Relaxed structures: P-6m2 MoP(0001) on P42/mnm MoO2(101)

6 cells of MoP(0001) on 2 of MoO2(101), with [10-10] along [10-1]; the film is strained by +1.4% and +0.3% in the plane and −0.4% along its normal. The learned potential PET-MAD placed the film on the substrate, for up to three pairs of terminations. DFT then relaxed up to 6 Å on each side of the interface, with the rest of the substrate held and the rest of the film rigid, and the same atoms of each slab alone.

The interface (44 Mo, 40 O and 24 P atoms), relaxed in r2SCAN+rVV10:
108
Lattice="0 5.6079 0 -9.8239 0 0 0 0 38.4" pbc="T T F"
O -8.702 1.42 7.443
O -3.791 1.42 7.443
O -8.486 4.228 7.445
O -3.574 4.228 7.445
Mo -7.523 2.648 8.182
Mo -2.611 2.648 8.182
Mo -9.663 5.453 8.182
Mo -4.751 5.453 8.182
O -6.268 1.129 8.642
O -1.356 1.129 8.642
O -6.011 3.932 8.641
O -1.099 3.932 8.641
O -8.743 0.258 9.795
O -3.831 0.258 9.795
O -8.448 3.062 9.793
O -3.536 3.062 9.793
Mo -7.304 1.494 10.355
Mo -2.392 1.494 10.355
Mo -4.974 4.297 10.352
Mo -0.062 4.297 10.352
O -5.9 2.633 11.113
O -0.988 2.633 11.113
O -6.377 5.438 11.114
O -1.465 5.438 11.114
O -8.349 1.468 12.142
O -3.437 1.468 12.142
O -8.839 4.268 12.143
O -3.927 4.268 12.143
Mo -4.912 2.611 12.887
Mo 0 2.611 12.887
Mo -7.368 5.415 12.887
Mo -2.456 5.415 12.887
O -5.981 1.035 13.44
O -1.386 3.839 13.44
O -1.075 1.037 13.453
O -6.292 3.842 13.454
O -8.425 0.233 14.525
O -3.521 0.211 14.53
O -8.766 3.037 14.525
O -3.847 3.015 14.53
Mo -4.986 1.474 15.09
Mo -0.041 1.469 15.093
Mo -7.327 4.273 15.093
Mo -2.381 4.278 15.09
O -6.433 2.562 15.8
O -1.481 2.599 15.847
O -5.886 5.402 15.847
O -0.934 5.365 15.8
O -4.002 1.369 16.881
O -8.874 1.464 16.904
O -3.365 4.173 16.882
O -8.318 4.268 16.904
Mo -2.58 2.456 17.696
Mo -4.788 5.26 17.695
Mo -7.503 2.587 17.764
Mo -9.688 5.391 17.764
O -1.425 0.954 18.012
O -5.942 3.757 18.011
O -6.282 0.997 18.346
O -1.085 3.8 18.346
Mo -7.728 1.028 19.868
Mo -4.693 0.977 19.887
Mo -9.463 3.832 19.869
Mo -2.673 3.78 19.887
Mo -1.278 0.971 19.978
Mo -6.088 3.775 19.978
P -9.413 0.066 21.431
P -2.896 0.078 21.436
P -7.778 2.87 21.431
P -4.47 2.882 21.436
P -6.159 0.031 21.494
P -1.208 2.834 21.494
Mo -7.792 0.989 23.043
Mo -4.502 1.008 23.047
Mo -9.398 3.793 23.044
Mo -2.864 3.812 23.047
Mo -1.237 0.978 23.077
Mo -6.13 3.782 23.077
P -9.416 0.057 24.637
P -6.144 0.059 24.631
P -2.87 0.067 24.635
P -7.774 2.861 24.637
P -4.497 2.871 24.635
P -1.222 2.863 24.631
Mo -7.777 0.989 26.207
Mo -4.502 0.989 26.207
Mo -1.227 0.989 26.207
Mo -9.414 3.793 26.207
Mo -6.139 3.793 26.207
Mo -2.865 3.793 26.207
P -9.415 0.058 27.793
P -6.14 0.058 27.793
P -2.865 0.058 27.793
P -7.777 2.862 27.793
P -4.503 2.862 27.793
P -1.228 2.862 27.793
Mo -7.777 0.985 29.379
Mo -4.502 0.985 29.379
Mo -1.228 0.985 29.379
Mo -9.414 3.789 29.379
Mo -6.14 3.789 29.379
Mo -2.865 3.789 29.379
P -9.413 0.057 30.952
P -6.138 0.057 30.952
P -2.864 0.057 30.952
P -7.776 2.861 30.952
P -4.501 2.861 30.952
P -1.226 2.861 30.952

The strained slab of P-6m2 MoP(0001) alone (24 Mo and 24 P atoms), relaxed in r2SCAN+rVV10:
48
Lattice="0 5.6079 0 -9.8239 0 0 0 0 24" pbc="T T F"
Mo -7.775 0.941 6.544
Mo -4.501 0.941 6.544
Mo -1.226 0.942 6.544
Mo -9.412 3.745 6.544
Mo -6.138 3.745 6.544
Mo -2.864 3.745 6.544
P -9.413 0.016 7.923
P -6.138 0.016 7.924
P -2.864 0.016 7.923
P -7.775 2.82 7.924
P -4.501 2.82 7.924
P -1.226 2.82 7.923
Mo -7.775 0.948 9.596
Mo -4.501 0.948 9.596
Mo -1.226 0.949 9.596
Mo -9.413 3.752 9.596
Mo -6.138 3.752 9.596
Mo -2.863 3.752 9.596
P -9.413 0.02 11.161
P -6.138 0.02 11.161
P -2.863 0.02 11.161
P -7.775 2.824 11.161
P -4.501 2.824 11.161
P -1.226 2.824 11.161
Mo -7.776 0.948 12.753
Mo -4.501 0.948 12.753
Mo -1.226 0.948 12.753
Mo -9.413 3.752 12.753
Mo -6.138 3.752 12.753
Mo -2.864 3.752 12.753
P -9.414 0.017 14.339
P -6.139 0.017 14.339
P -2.864 0.017 14.339
P -7.776 2.821 14.339
P -4.502 2.821 14.339
P -1.227 2.821 14.339
Mo -7.776 0.945 15.924
Mo -4.501 0.945 15.924
Mo -1.227 0.945 15.924
Mo -9.413 3.749 15.924
Mo -6.138 3.749 15.924
Mo -2.864 3.749 15.924
P -9.412 0.017 17.497
P -6.137 0.017 17.497
P -2.862 0.017 17.497
P -7.774 2.82 17.497
P -4.5 2.82 17.497
P -1.225 2.82 17.497
